Relaxed crystal structures

AuSbS3 (Pmmm), relaxed in r2SCAN+rVV10:
{"group": "Pmmm", "cell": {"a": 3.728, "b": 3.862, "c": 8.2}, "sites": [["Au", "1a", 0, 0, 0], ["Sb", "1d", 0.5, 0, 0.5], ["S", "1g", 0, 0.5, 0.5], ["S", "2s", 0.5, 0, 0.179]]}

AuSbS3 (P21/m), relaxed in r2SCAN+rVV10:
{"group": "P2_1/m", "cell": {"a": 3.856, "b": 7.567, "c": 7.791, "beta": 95.14}, "sites": [["Au", "2a", 0, 0, 0], ["Sb", "2e", 0.4475, 0.25, 0.3667], ["S", "2e", 0.369, 0.25, 0.0362], ["S", "4f", -0.0435, 0.0043, 0.3004]]}

AuSbS3 (C2/m), relaxed in r2SCAN+rVV10:
{"group": "C2/m", "cell": {"a": 13.162, "b": 3.618, "c": 12.812, "beta": 128.35}, "sites": [["Au", "4i", 0.8173, 0, 0.1688], ["Sb", "4i", 0.1706, 0, 0.3252], ["S", "4i", 0.1758, 0, 0.1239], ["S", "4i", 0.4514, 0, 0.2028], ["S", "4i", 0.8367, 0, 0.4476]]}

AuSbS3 (Pbcm), relaxed in r2SCAN+rVV10:
{"group": "Pbcm", "cell": {"a": 7.785, "b": 7.752, "c": 7.533}, "sites": [["Au", "4a", 0, 0, 0], ["Sb", "4d", 0.3629, 0.2254, 0.25], ["S", "4d", 0.0283, 0.1866, 0.25], ["S", "8e", 0.3013, 0.0076, -0.016]]}

AuSbS3 (P-1), relaxed in r2SCAN+rVV10:
{"group": "P-1", "cell": {"a": 3.957, "b": 6.442, "c": 8.978, "alpha": 94.02, "beta": 84.52, "gamma": 96.18}, "sites": [["Au", "2i", 0.1657, 0.9426, 0.1807], ["Sb", "2i", 0.6541, 0.442, 0.2022], ["S", "2i", 0.166, 0.2195, 0.0158], ["S", "2i", 0.5066, 0.1495, 0.3555], ["S", "2i", 0.1215, 0.6487, 0.3376]]}

AuSbS3 (Pnma), relaxed in r2SCAN+rVV10:
{"group": "Pnma", "cell": {"a": 7.31, "b": 8.339, "c": 7.376}, "sites": [["Au", "4b", 0, 0, 0.5], ["Sb", "4c", -0.015, 0.25, 0.9934], ["S", "4c", -0.0397, 0.25, 0.3414], ["S", "8d", 0.2051, 0.0396, 0.8794]]}

AuSbS3 (P-1), relaxed in r2SCAN+rVV10:
{"group": "P-1", "cell": {"a": 3.892, "b": 7.568, "c": 7.869, "alpha": 90.23, "beta": 82.58, "gamma": 88.84}, "sites": [["Au", "1a", 0, 0, 0], ["Au", "1c", 0, 0.5, 0], ["Sb", "2i", 0.5433, 0.2278, 0.3743], ["S", "2i", 0.6405, 0.2596, 0.0503], ["S", "2i", 1.0466, 0.9914, 0.2957], ["S", "2i", 1.0152, 0.4863, 0.3632]]}

AuSbS3 (P21/m), relaxed in r2SCAN+rVV10:
{"group": "P2_1/m", "cell": {"a": 3.968, "b": 7.728, "c": 8.038, "beta": 103.05}, "sites": [["Au", "2a", 0, 0, 0], ["Sb", "2e", 0.4595, 0.25, 0.3764], ["S", "2e", 0.3301, 0.25, 0.059], ["S", "4f", -0.0452, 0.0057, 0.3631]]}

AuSbS3 (P31m), relaxed in r2SCAN+rVV10:
{"group": "P31m", "cell": {"a": 10.033, "c": 4.307}, "sites": [["Au", "3c", 0.21, 0, 0], ["Sb", "3c", 0.5866, 0, 0.0664], ["S", "3c", 0.816, 0, 0.2913], ["S", "6d", 0.2093, 0.4334, 0.7741]]}

AuSbS3 (Pbcm), relaxed in r2SCAN+rVV10:
{"group": "Pbcm", "cell": {"a": 3.865, "b": 15.502, "c": 7.561}, "sites": [["Au", "4a", 0, 0, 0], ["Sb", "4d", 0.3697, 0.1839, 0.25], ["S", "4d", 0.3612, 0.0185, 0.25], ["S", "8e", 0.9018, 0.1504, 0.0038]]}
